Relaxed structures from a DFT study of As on B's site at the coherent twin boundary on (111) in BN (F-43m)

They can include metastable forms and reference structures, such as a clean host or a free molecule. Learned potentials proposed many of the starting structures, and made any amorphous part.

A guest at one site (AsB191N192), relaxed in r2SCAN:
384
Lattice="7.6573 -4.4209 0 0 8.8419 0 0 0 33.382" pbc="T T T"
N 1 2.259 1.372
N 4.105 2.258 1.372
N 3.819 -2.202 1.542
N 6.325 -2.199 1.535
N 2.552 -0.016 1.535
N 5.114 0 1.534
N 7.642 0.03 1.533
N 6.438 2.222 1.535
N 2.552 4.434 1.519
N 7.648 4.421 1.534
N 5.12 4.451 1.533
N 1.286 6.64 1.542
B 7.567 -2.954 2.029
B 5.195 1.467 2.029
B 5.087 -2.935 2.063
B 3.838 -0.735 2.075
B 6.373 -0.734 2.063
B 1.251 3.704 2.053
B 3.853 3.703 2.053
B 6.389 3.687 2.063
B 0.018 5.907 2.063
B 2.552 5.901 2.06
B 1.267 8.107 2.075
As 2.553 1.806 2.191
N 3.836 -0.761 3.65
N 6.378 -0.747 3.635
N 0.004 1.462 3.633
N 5.101 1.462 3.633
N 1.258 3.674 3.649
N 3.847 3.674 3.649
N 6.384 3.673 3.635
N -0.001 5.884 3.637
N 2.552 5.878 3.636
N 5.106 5.884 3.637
N 1.269 8.08 3.65
N 2.552 1.338 3.953
B 5.11 -1.494 4.164
B 7.652 -1.484 4.165
B 6.382 0.723 4.16
B 2.552 2.939 4.203
B 5.11 2.937 4.165
B 7.652 2.927 4.164
B 1.27 5.145 4.167
B 3.835 5.145 4.167
B 6.38 5.144 4.16
B 2.552 7.346 4.167
B 1.251 0.672 4.251
B 3.854 0.672 4.251
N 5.11 -1.493 5.735
N 7.656 -1.491 5.734
N 6.385 0.719 5.732
N 5.106 2.93 5.734
N 7.652 2.928 5.735
N 1.277 5.144 5.733
N 3.828 5.144 5.733
N 6.377 5.14 5.732
N 2.552 7.352 5.735
N 1.244 0.702 5.79
N 3.861 0.702 5.79
N 2.552 2.945 5.767
B 6.382 -2.23 6.255
B 2.552 -0.025 6.281
B 5.121 -0.024 6.28
B 1.268 2.195 6.273
B 3.837 2.195 6.273
B 6.381 2.191 6.255
B 0.002 4.405 6.252
B 2.552 4.411 6.267
B 5.103 4.405 6.252
B 7.641 4.396 6.28
B 1.274 6.615 6.255
B 3.831 6.615 6.255
N 6.382 -2.228 7.82
N 2.552 -0.02 7.832
N 5.115 -0.022 7.833
N 1.274 2.196 7.829
N 3.831 2.196 7.829
N 6.38 2.193 7.82
N 0.002 4.405 7.818
N 2.552 4.412 7.826
N 5.103 4.405 7.818
N 7.647 4.399 7.833
N 1.275 6.617 7.819
N 3.83 6.617 7.819
B 7.654 -2.964 8.35
B 6.386 -0.755 8.35
B 2.552 1.459 8.35
B 5.108 1.457 8.35
B 1.276 3.672 8.348
B 3.829 3.672 8.348
B 6.376 3.666 8.35
B 0 5.879 8.343
B 2.552 5.882 8.346
B 5.105 5.879 8.343
B 3.832 -0.755 8.351
B 1.273 8.087 8.351
N 7.656 -2.961 9.922
N 3.83 -0.751 9.922
N 6.384 -0.752 9.922
N 2.552 1.461 9.921
N 5.106 1.46 9.922
N 1.276 3.672 9.92
N 3.828 3.672 9.92
N 6.378 3.669 9.922
N 0 5.881 9.918
N 2.552 5.883 9.92
N 5.105 5.881 9.918
N 1.275 8.091 9.922
B 6.381 -2.224 10.443
B 2.552 -0.013 10.443
B 5.106 -0.013 10.443
B 1.276 2.198 10.442
B 3.829 2.198 10.442
B 6.381 2.197 10.443
B 0.001 4.408 10.442
B 2.552 4.41 10.442
B 5.104 4.408 10.442
B 7.656 4.407 10.443
B 1.276 6.619 10.442
B 3.829 6.619 10.442
N 6.381 -2.221 12.002
N 2.552 -0.011 12.001
N 5.105 -0.011 12.002
N 1.276 2.2 12.001
N 3.829 2.2 12.001
N 6.381 2.2 12.002
N 0 4.411 12.002
N 2.552 4.411 12.001
N 5.105 4.411 12.002
N 1.276 6.621 12.001
N 3.829 6.621 12.001
N 0 8.831 12.002
B 5.105 -1.484 12.521
B 1.276 0.727 12.521
B 3.829 0.727 12.521
B 6.381 0.727 12.521
B 0 2.938 12.521
B 2.552 2.938 12.52
B 5.105 2.938 12.521
B 1.276 5.148 12.521
B 3.829 5.148 12.521
B 6.381 5.148 12.521
B 0 7.358 12.521
B 2.552 7.358 12.521
N 5.105 -1.481 14.081
N 1.276 0.729 14.081
N 3.829 0.729 14.081
N 6.381 0.729 14.081
N 0 2.94 14.081
N 2.552 2.94 14.08
N 5.105 2.94 14.081
N 1.276 5.15 14.081
N 3.829 5.15 14.081
N 6.381 5.15 14.081
N 0 7.36 14.081
N 2.552 7.361 14.081
B 3.829 -0.744 14.6
B 6.381 -0.744 14.6
B 0 1.467 14.6
B 2.552 1.467 14.599
B 5.105 1.467 14.6
B 1.276 3.677 14.6
B 3.829 3.677 14.6
B 6.381 3.677 14.6
B 0 5.888 14.6
B 2.552 5.888 14.6
B 5.105 5.888 14.6
B 1.276 8.098 14.6
N 3.829 -0.742 16.16
N 6.381 -0.742 16.16
N 0 1.469 16.16
N 2.552 1.469 16.16
N 5.105 1.469 16.16
N 1.276 3.679 16.16
N 3.829 3.679 16.16
N 6.381 3.679 16.16
N 0 5.89 16.16
N 2.552 5.89 16.16
N 5.105 5.89 16.16
N 1.276 8.1 16.16
B 6.381 -2.215 16.679
B 2.552 -0.004 16.679
B 5.105 -0.004 16.679
B 1.276 2.206 16.679
B 3.829 2.206 16.679
B 6.381 2.206 16.679
B 0 4.417 16.679
B 2.552 4.417 16.679
B 5.105 4.417 16.679
B 1.276 6.627 16.679
B 3.829 6.627 16.679
B 0 8.838 16.679
N 6.381 -2.212 18.239
N 2.552 -0.002 18.239
N 5.105 -0.002 18.239
N 1.276 2.208 18.239
N 3.829 2.208 18.239
N 6.381 2.208 18.239
N 0 4.419 18.239
N 2.552 4.419 18.239
N 5.105 4.419 18.239
N 1.276 6.629 18.239
N 3.829 6.629 18.239
N 0 8.84 18.239
B 5.105 -1.475 18.758
B 1.276 0.735 18.758
B 3.829 0.735 18.758
B 6.381 0.735 18.758
B 0 2.946 18.758
B 2.552 2.946 18.758
B 5.105 2.946 18.758
B 1.276 5.156 18.758
B 3.829 5.156 18.758
B 6.381 5.156 18.758
B 0 7.367 18.758
B 2.552 7.367 18.758
N 6.381 -3.683 20.318
N 2.552 -1.473 20.318
N 5.105 -1.473 20.318
N 1.276 0.738 20.318
N 3.829 0.738 20.318
N 6.381 0.738 20.318
N 0 2.948 20.318
N 2.552 2.948 20.318
N 5.105 2.948 20.318
N 1.276 5.159 20.318
N 3.829 5.159 20.318
N 0 7.369 20.318
B 5.105 -2.946 20.837
B 1.276 -0.735 20.837
B 3.829 -0.735 20.837
B 6.381 -0.735 20.837
B 0 1.475 20.837
B 2.552 1.475 20.837
B 5.105 1.475 20.837
B 1.276 3.686 20.837
B 3.829 3.686 20.837
B 6.381 3.686 20.837
B 0 5.896 20.837
B 2.552 5.896 20.837
N 5.105 -2.944 22.397
N 1.276 -0.733 22.397
N 3.829 -0.733 22.397
N 6.381 -0.733 22.397
N 0 1.477 22.397
N 2.552 1.477 22.397
N 5.105 1.477 22.397
N 1.276 3.688 22.397
N 3.829 3.688 22.397
N 6.381 3.688 22.397
N 0 5.898 22.397
N 2.552 5.898 22.397
B 3.829 -2.206 22.916
B 6.381 -2.206 22.916
B 0 0.004 22.916
B 2.552 0.004 22.915
B 5.105 0.004 22.916
B 1.276 2.215 22.916
B 3.829 2.215 22.916
B 6.381 2.215 22.916
B 0 4.425 22.916
B 2.552 4.425 22.916
B 5.105 4.425 22.916
B 1.276 6.636 22.916
N 3.829 -2.204 24.475
N 6.381 -2.204 24.475
N 0 0.006 24.475
N 2.552 0.006 24.475
N 5.105 0.006 24.475
N 1.276 2.217 24.475
N 3.829 2.217 24.475
N 6.381 2.217 24.475
N 0 4.427 24.475
N 2.552 4.427 24.475
N 5.105 4.427 24.475
N 1.276 6.638 24.475
B 6.381 -3.677 24.999
B 2.552 -1.467 24.999
B 5.105 -1.467 24.999
B 1.277 0.744 24.998
B 3.828 0.744 24.998
B 6.381 0.744 24.999
B 0 2.955 24.999
B 2.552 2.955 24.999
B 5.105 2.955 24.999
B 1.276 5.165 24.999
B 3.829 5.165 24.999
B 0 7.375 24.999
N 6.381 -3.675 26.571
N 2.552 -1.464 26.572
N 5.104 -1.464 26.571
N 1.277 0.747 26.57
N 3.828 0.747 26.57
N 6.381 0.746 26.571
N 0 2.957 26.572
N 2.552 2.957 26.572
N 5.105 2.957 26.572
N 1.276 5.167 26.572
N 3.829 5.167 26.572
N 0.001 7.378 26.571
B 3.828 -2.201 27.094
B 6.381 -2.201 27.093
B 0.001 0.01 27.091
B 2.552 0.01 27.093
B 5.104 0.01 27.091
B 1.276 2.221 27.093
B 3.828 2.221 27.093
B 6.382 2.22 27.093
B 0 4.431 27.093
B 2.552 4.432 27.094
B 5.105 4.431 27.093
B 1.277 6.641 27.094
N 0.003 0.013 28.649
N 5.102 0.013 28.649
N 3.828 -2.199 28.654
N 6.38 -2.198 28.651
N 2.552 0.012 28.652
N 7.656 0.013 28.652
N 1.277 2.223 28.653
N 3.828 2.223 28.653
N 6.382 2.223 28.651
N 2.552 4.434 28.653
N 5.106 4.434 28.652
N 1.277 6.643 28.654
B 5.105 -2.935 29.173
B 1.277 -0.725 29.171
B 3.827 -0.725 29.171
B 6.376 -0.722 29.167
B 0 1.487 29.17
B 2.552 1.487 29.172
B 5.105 1.487 29.17
B 1.277 3.698 29.173
B 3.828 3.698 29.173
B 6.386 3.699 29.167
B 0 5.907 29.173
B 2.552 5.907 29.175
N 5.105 -2.933 30.736
N 7.656 -2.931 30.728
N 1.278 -0.725 30.732
N 3.827 -0.725 30.732
N 6.37 -0.718 30.722
N 2.552 1.487 30.734
N 5.107 1.49 30.728
N 1.275 3.7 30.733
N 3.83 3.7 30.733
N 6.392 3.703 30.722
N 0 5.909 30.736
N 2.552 5.908 30.739
B 7.64 -1.448 31.234
B 1.275 0.747 31.247
B 3.83 0.747 31.247
B 5.122 2.973 31.234
B 6.384 -3.667 31.252
B 2.552 -1.46 31.257
B 5.1 -1.459 31.252
B 6.378 0.754 31.252
B 2.552 2.962 31.255
B 1.275 5.172 31.259
B 3.829 5.172 31.259
B 0.005 7.383 31.252
N 6.384 -3.665 32.819
N 2.552 -1.458 32.825
N 5.095 -1.46 32.819
N 7.622 -1.439 32.772
N 1.268 0.745 32.807
N 3.837 0.745 32.807
N 6.378 0.756 32.819
N 2.552 2.957 32.823
N 5.14 2.982 32.772
N 1.275 5.173 32.824
N 3.83 5.173 32.824
N 0.01 7.382 32.819
B 7.655 -4.411 33.343
B 6.361 -2.192 33.336
B 2.552 0.019 33.336
B 5.107 0.009 33.343
B 7.648 0.022 33.338
B 1.207 2.227 33.273
B 3.898 2.227 33.273
B 6.401 2.229 33.336
B 2.552 4.435 33.345
B 5.114 4.443 33.338
B 3.824 -2.197 33.351
B 1.281 6.645 33.351

A guest at one site (AsB191N192), relaxed in r2SCAN:
384
Lattice="7.6573 -4.4209 0 0 8.8419 0 0 0 33.382" pbc="T T T"
N 6.38 -2.21 1.534
N 0.001 0.001 1.532
N 2.552 0 1.535
N 5.104 0.001 1.532
N 7.656 0 1.534
N 1.277 2.21 1.535
N 3.828 2.21 1.535
N 6.382 2.211 1.534
N 2.552 4.419 1.532
N 5.106 4.421 1.534
N 1.276 6.63 1.534
N 3.829 6.63 1.534
B 5.105 -2.948 2.055
B 1.277 -0.738 2.054
B 3.828 -0.738 2.054
B 6.378 -0.735 2.053
B 0 1.474 2.054
B 2.552 1.473 2.058
B 5.105 1.474 2.054
B 1.275 3.683 2.054
B 3.83 3.683 2.054
B 6.384 3.686 2.053
B 0 5.894 2.055
B 2.552 5.891 2.053
N 5.105 -2.948 3.618
N 7.656 -2.945 3.615
N 3.827 -0.74 3.615
N 6.375 -0.733 3.612
N 2.552 1.473 3.624
N 5.107 1.476 3.615
N 1.273 3.684 3.615
N 3.832 3.684 3.615
N 6.388 3.688 3.612
N 0 5.894 3.618
N 2.552 5.887 3.612
N 1.278 8.102 3.615
B 6.384 -3.681 4.137
B 5.101 -1.473 4.137
B 7.647 -1.468 4.131
B 1.27 0.733 4.138
B 3.834 0.733 4.138
B 6.378 0.74 4.137
B 2.552 2.954 4.138
B 5.116 2.953 4.131
B 1.275 5.153 4.137
B 3.83 5.153 4.137
B 0.004 7.369 4.137
B 2.552 7.356 4.131
N 6.384 -3.678 5.704
N 5.098 -1.475 5.704
N 7.633 -1.46 5.683
N 1.259 0.727 5.702
N 3.846 0.727 5.702
N 6.378 0.743 5.704
N 2.552 2.967 5.702
N 5.129 2.961 5.683
N 1.272 5.152 5.704
N 3.833 5.152 5.704
N 2.552 7.34 5.683
N 0.007 7.367 5.704
B 6.365 -2.204 6.222
B 0 -0.001 6.225
B 2.552 -0.031 6.213
B 5.105 0 6.225
B 7.644 0.01 6.222
B 1.25 2.226 6.213
B 3.855 2.226 6.213
B 6.397 2.217 6.222
B 2.552 4.421 6.225
B 5.119 4.431 6.222
B 1.274 6.614 6.222
B 3.831 6.614 6.222
N 6.323 -2.195 7.797
N 2.552 -0.333 7.812
N 0.016 0.009 7.801
N 5.089 0.009 7.801
N 7.615 0.042 7.797
N 6.439 2.226 7.797
N 0.989 2.376 7.812
N 4.117 2.376 7.813
N 2.552 4.402 7.801
N 5.147 4.463 7.797
N 1.261 6.573 7.797
N 3.844 6.573 7.797
As 2.553 1.473 7.965
B 5.105 -2.948 8.318
B 7.564 -2.916 8.345
B 3.848 -0.834 8.345
B 6.358 -0.724 8.323
B 5.198 1.505 8.346
B 1.202 3.749 8.345
B 3.903 3.749 8.346
B 6.404 3.697 8.323
B 0 5.894 8.318
B 2.552 5.868 8.323
B 1.257 8.008 8.345
N 5.105 -2.948 9.912
N 7.641 -2.947 9.915
N 3.836 -0.752 9.915
N 6.378 -0.736 9.908
N 2.553 1.473 9.93
N 5.122 1.474 9.915
N 1.267 3.698 9.915
N 3.838 3.698 9.915
N 6.384 3.685 9.908
N 0 5.894 9.912
N 2.552 5.891 9.908
N 1.269 8.09 9.915
B 6.373 -2.208 10.439
B 2.552 -0.015 10.429
B 5.11 -0.003 10.435
B 7.651 0.006 10.439
B 1.264 2.217 10.429
B 3.841 2.217 10.429
B 6.389 2.213 10.439
B 2.552 4.426 10.435
B 5.111 4.427 10.439
B 7.652 4.418 10.435
B 1.274 6.623 10.439
B 3.831 6.623 10.439
N 6.378 -2.209 11.999
N 0 0 11.996
N 2.552 -0.003 11.992
N 5.105 0 11.996
N 7.654 0.001 11.999
N 1.274 2.212 11.992
N 3.831 2.212 11.992
N 6.384 2.212 11.999
N 2.552 4.421 11.996
N 5.108 4.422 11.999
N 1.277 6.628 11.999
N 3.828 6.628 11.999
B 6.382 -3.683 12.519
B 5.104 -1.474 12.519
B 7.655 -1.472 12.518
B 1.276 0.736 12.513
B 3.829 0.736 12.513
B 6.381 0.738 12.519
B 2.552 2.948 12.513
B 5.108 2.949 12.518
B 1.276 5.156 12.519
B 3.829 5.156 12.519
B 0.001 7.368 12.519
B 2.552 7.365 12.518
N 6.382 -3.684 14.08
N 2.552 -1.474 14.079
N 5.104 -1.474 14.08
N 1.277 0.737 14.076
N 3.828 0.737 14.076
N 6.381 0.737 14.08
N 0 2.947 14.079
N 2.552 2.946 14.076
N 5.105 2.947 14.079
N 1.276 5.157 14.08
N 3.829 5.157 14.08
N 0.001 7.368 14.08
B 5.105 -2.948 14.6
B 1.277 -0.737 14.599
B 3.828 -0.737 14.599
B 6.381 -0.737 14.6
B 0 1.474 14.599
B 2.552 1.473 14.597
B 5.105 1.474 14.599
B 1.276 3.683 14.599
B 3.829 3.683 14.599
B 6.381 3.684 14.6
B 0 5.894 14.6
B 2.552 5.894 14.6
N 5.105 -2.948 16.161
N 1.276 -0.737 16.16
N 3.829 -0.737 16.16
N 6.381 -0.737 16.161
N 0 1.473 16.16
N 2.552 1.473 16.16
N 5.105 1.473 16.16
N 1.276 3.684 16.16
N 3.828 3.684 16.16
N 6.381 3.684 16.161
N 0 5.894 16.161
N 2.552 5.894 16.161
B 3.829 -2.211 16.681
B 6.381 -2.211 16.681
B 0 0 16.681
B 2.552 0 16.681
B 5.105 0 16.681
B 1.276 2.21 16.681
B 3.828 2.21 16.681
B 6.381 2.21 16.681
B 0 4.421 16.681
B 2.552 4.421 16.681
B 5.105 4.421 16.681
B 1.276 6.631 16.681
N 3.829 -2.211 18.242
N 6.381 -2.211 18.242
N 0 0 18.242
N 2.552 0 18.242
N 5.105 0 18.242
N 1.276 2.21 18.242
N 3.829 2.21 18.242
N 6.381 2.21 18.242
N 0 4.421 18.242
N 2.552 4.421 18.242
N 5.105 4.421 18.242
N 1.276 6.631 18.242
B 6.381 -3.684 18.763
B 2.552 -1.474 18.763
B 5.105 -1.474 18.763
B 1.276 0.737 18.763
B 3.829 0.737 18.763
B 6.381 0.737 18.763
B 0 2.947 18.763
B 2.552 2.947 18.763
B 5.105 2.947 18.763
B 1.276 5.157 18.763
B 3.829 5.157 18.763
B 0 7.368 18.763
N 6.381 -3.684 20.324
N 2.552 -1.474 20.324
N 5.105 -1.474 20.324
N 1.276 0.737 20.324
N 3.829 0.737 20.324
N 6.381 0.737 20.324
N 0 2.947 20.324
N 2.552 2.947 20.324
N 5.105 2.947 20.324
N 1.276 5.157 20.324
N 3.829 5.157 20.324
N 0 7.368 20.324
B 5.105 -2.948 20.845
B 1.276 -0.737 20.845
B 3.829 -0.737 20.845
B 6.381 -0.737 20.845
B 0 1.473 20.845
B 2.552 1.473 20.845
B 5.105 1.473 20.845
B 1.276 3.684 20.845
B 3.829 3.684 20.845
B 6.381 3.684 20.845
B 0 5.894 20.845
B 2.552 5.894 20.845
N 5.105 -2.948 22.406
N 1.276 -0.737 22.406
N 3.829 -0.737 22.406
N 6.381 -0.737 22.406
N 0 1.473 22.406
N 2.552 1.473 22.406
N 5.105 1.473 22.406
N 1.276 3.684 22.406
N 3.829 3.684 22.406
N 6.381 3.684 22.406
N 0 5.894 22.406
N 2.552 5.894 22.406
B 3.829 -2.211 22.926
B 6.381 -2.211 22.926
B 0 0 22.926
B 2.552 0 22.926
B 5.105 0 22.926
B 1.276 2.21 22.926
B 3.829 2.21 22.926
B 6.381 2.21 22.926
B 0 4.421 22.926
B 2.552 4.421 22.926
B 5.105 4.421 22.926
B 1.276 6.631 22.926
N 3.829 -2.211 24.487
N 6.381 -2.211 24.487
N 0 0 24.487
N 2.552 0 24.487
N 5.105 0 24.487
N 1.276 2.21 24.487
N 3.829 2.21 24.487
N 6.381 2.21 24.487
N 0 4.421 24.487
N 2.552 4.421 24.487
N 5.105 4.421 24.487
N 1.276 6.631 24.487
B 6.381 -3.684 25.012
B 2.552 -1.474 25.012
B 5.105 -1.474 25.012
B 1.276 0.737 25.012
B 3.829 0.737 25.012
B 6.381 0.737 25.012
B 0 2.947 25.012
B 2.552 2.947 25.012
B 5.105 2.947 25.012
B 1.276 5.157 25.012
B 3.829 5.157 25.012
B 0 7.368 25.012
N 6.381 -3.684 26.586
N 2.552 -1.474 26.586
N 5.105 -1.474 26.586
N 1.276 0.737 26.586
N 3.829 0.737 26.586
N 6.381 0.737 26.586
N 0 2.947 26.586
N 2.552 2.947 26.586
N 5.105 2.947 26.586
N 1.276 5.157 26.586
N 3.829 5.157 26.586
N 0 7.368 26.586
B 3.829 -2.211 27.11
B 6.381 -2.211 27.11
B 0 0 27.11
B 2.552 0 27.109
B 5.105 0 27.11
B 1.276 2.21 27.109
B 3.829 2.21 27.109
B 6.381 2.21 27.11
B 0 4.421 27.11
B 2.552 4.421 27.11
B 5.105 4.421 27.11
B 1.276 6.631 27.11
N 3.829 -2.211 28.67
N 6.381 -2.211 28.67
N 0 0 28.67
N 2.552 0 28.67
N 5.105 0 28.67
N 1.276 2.21 28.67
N 3.829 2.21 28.67
N 6.381 2.21 28.67
N 0 4.421 28.67
N 2.552 4.421 28.67
N 5.105 4.421 28.67
N 1.276 6.631 28.67
B 5.105 -2.948 29.191
B 1.276 -0.737 29.191
B 3.829 -0.737 29.191
B 6.381 -0.737 29.191
B 0 1.473 29.191
B 2.552 1.473 29.19
B 5.105 1.473 29.191
B 1.276 3.684 29.191
B 3.829 3.684 29.191
B 6.381 3.684 29.191
B 0 5.894 29.191
B 2.552 5.894 29.191
N 5.105 -2.948 30.752
N 1.276 -0.737 30.752
N 3.829 -0.737 30.752
N 6.381 -0.737 30.752
N 0 1.473 30.752
N 2.552 1.473 30.751
N 5.105 1.473 30.752
N 1.276 3.684 30.752
N 3.829 3.684 30.752
N 6.381 3.684 30.752
N 0 5.894 30.752
N 2.552 5.894 30.752
B 6.381 -3.684 31.272
B 2.552 -1.474 31.273
B 5.105 -1.474 31.272
B 1.276 0.737 31.272
B 3.829 0.737 31.272
B 6.381 0.737 31.272
B 0 2.947 31.273
B 2.552 2.947 31.272
B 5.105 2.947 31.273
B 1.276 5.157 31.272
B 3.829 5.157 31.272
B 0 7.368 31.272
N 6.381 -3.684 32.834
N 2.552 -1.474 32.834
N 5.105 -1.474 32.834
N 1.277 0.737 32.834
N 3.828 0.737 32.834
N 6.381 0.737 32.834
N 0 2.947 32.834
N 2.552 2.947 32.834
N 5.105 2.947 32.834
N 1.276 5.157 32.834
N 3.829 5.157 32.834
N 0 7.368 32.834
B 3.829 -2.211 33.354
B 6.381 -2.211 33.354
B 0.001 0 33.354
B 2.552 0 33.355
B 5.104 0 33.354
B 1.277 2.21 33.355
B 3.828 2.21 33.355
B 6.381 2.21 33.354
B 0 4.421 33.354
B 2.552 4.42 33.354
B 5.105 4.421 33.354
B 1.276 6.631 33.354
